Relaxed surfaces of MoWO6 (P-1)

Miller indices refer to the conventional cell with roughly a = 7.3 Å, b = 7.5 Å, c = 7.8 Å, alpha = 88.8°, beta = 90.9°, gamma = 90.9°. A slab's termination, or an adsorbate's site, needn't be the most stable one. Unless it was free, the lattice is the bulk crystal's, which may come from another functional.

A (001) slab (8 Mo, 48 O and 8 W atoms), relaxed in r2SCAN+U:
64
Lattice="7.296 0 0 -0.1304 7.5203 0 0 0 30.3285" pbc="T T F"
O 1.829 4.132 7.147
O 5.582 0.168 7.177
Mo 1.619 4.12 8.797
Mo 5.194 7.478 8.808
O 3.457 0.276 8.871
O 7.022 4.057 8.861
O 1.494 2.058 9.016
O 5.091 5.679 8.959
O 1.725 5.882 9.214
O 5.447 1.98 9.309
O 3.465 3.765 9.303
O 7.057 7.492 9.377
W 1.697 0.36 9.57
W 5.297 3.75 9.577
O 1.351 3.876 11.162
O 4.912 7.411 11.173
O 1.95 0.479 11.271
O 5.496 3.965 11.276
O 7.096 0.462 12.916
W 1.547 4.161 12.862
W 5.181 7.488 12.884
O 3.399 4.198 12.962
O 1.261 5.92 12.983
O 4.969 2.004 13.077
O 5.415 5.77 13.324
O 1.818 2.159 13.408
Mo 1.651 0.398 13.523
Mo 5.197 3.715 13.503
O 7.044 3.705 13.451
O 3.31 7.484 13.463
O 5.52 0.315 15.13
O 1.779 4.291 15.125
O 1.336 0.165 15.199
O 4.946 3.709 15.204
Mo 5.204 0.082 16.806
Mo 1.528 4.285 16.826
O 3.415 0.516 16.865
O 6.977 4.295 16.877
O 4.907 5.841 16.921
O 1.31 2.23 17.005
O 5.464 2.08 17.345
O 1.756 5.996 17.251
O 7.055 0.018 17.412
W 1.544 0.512 17.445
O 3.326 3.802 17.366
W 5.178 3.839 17.466
O 4.906 0.001 19.058
O 1.228 4.035 19.052
O 1.813 0.589 19.156
O 5.374 4.124 19.166
W 5.159 0.119 20.758
W 1.428 4.25 20.752
O 6.964 0.508 20.951
O 3.26 4.235 21.026
O 1.278 6.02 21.02
O 5 2.118 21.114
O 5.231 5.942 21.312
O 1.634 2.321 21.369
O 3.398 0.203 21.458
Mo 1.531 0.522 21.52
Mo 5.106 3.88 21.531
O 6.999 3.943 21.467
O 1.273 0.312 23.151
O 4.895 3.868 23.182

A (001) slab (8 Mo, 48 O and 8 W atoms), relaxed in r2SCAN+U:
64
Lattice="7.296 0 0 -0.1304 7.5203 0 0 0 30.3459" pbc="T T F"
O 1.297 3.937 7.161
O 4.884 7.464 7.153
W 5.245 0.015 8.821
W 1.505 4.171 8.818
O 7.11 0.379 8.881
O 3.402 4.125 8.912
O 5.066 2.068 9.039
O 1.355 5.975 8.978
O 1.688 2.159 9.336
O 5.278 5.777 9.267
O 3.381 0.107 9.367
O 6.971 3.862 9.386
Mo 1.562 0.391 9.587
Mo 5.13 3.772 9.579
O 5.482 0.321 11.19
O 1.762 4.282 11.189
O 1.305 0.195 11.264
O 4.889 3.692 11.267
Mo 5.183 0.088 12.866
O 3.389 0.52 12.928
Mo 1.501 4.29 12.888
O 6.948 4.3 12.918
O 4.887 5.843 12.974
O 1.29 2.235 13.062
O 1.726 6.006 13.308
O 5.442 2.092 13.399
O 3.309 3.814 13.44
O 7.041 0.028 13.466
W 1.527 0.522 13.51
W 5.157 3.849 13.525
O 4.906 0.025 15.127
O 1.199 4.022 15.124
O 1.803 0.614 15.219
O 5.379 4.138 15.222
W 5.181 0.117 16.836
W 1.421 4.311 16.821
O 6.964 0.611 16.88
O 3.269 4.346 16.905
O 1.136 6.068 16.947
O 4.852 2.154 17.038
O 5.288 5.925 17.284
O 3.32 0.119 17.418
O 1.691 2.317 17.372
O 6.926 3.86 17.428
Mo 1.526 0.552 17.48
Mo 5.077 3.87 17.458
O 5.404 0.445 19.082
O 1.689 4.468 19.079
O 1.226 0.318 19.155
O 4.816 3.878 19.156
Mo 5.146 0.248 20.759
Mo 1.448 4.388 20.767
O 3.327 0.533 20.979
O 6.904 4.298 20.959
O 4.891 6.001 21.01
O 1.3 2.383 21.079
O 1.512 6.092 21.307
O 5.223 2.185 21.368
O 3.176 4.035 21.434
O 6.895 0.261 21.465
W 1.464 0.625 21.525
W 5.073 3.989 21.527
O 1.694 0.696 23.193
O 5.281 4.223 23.185
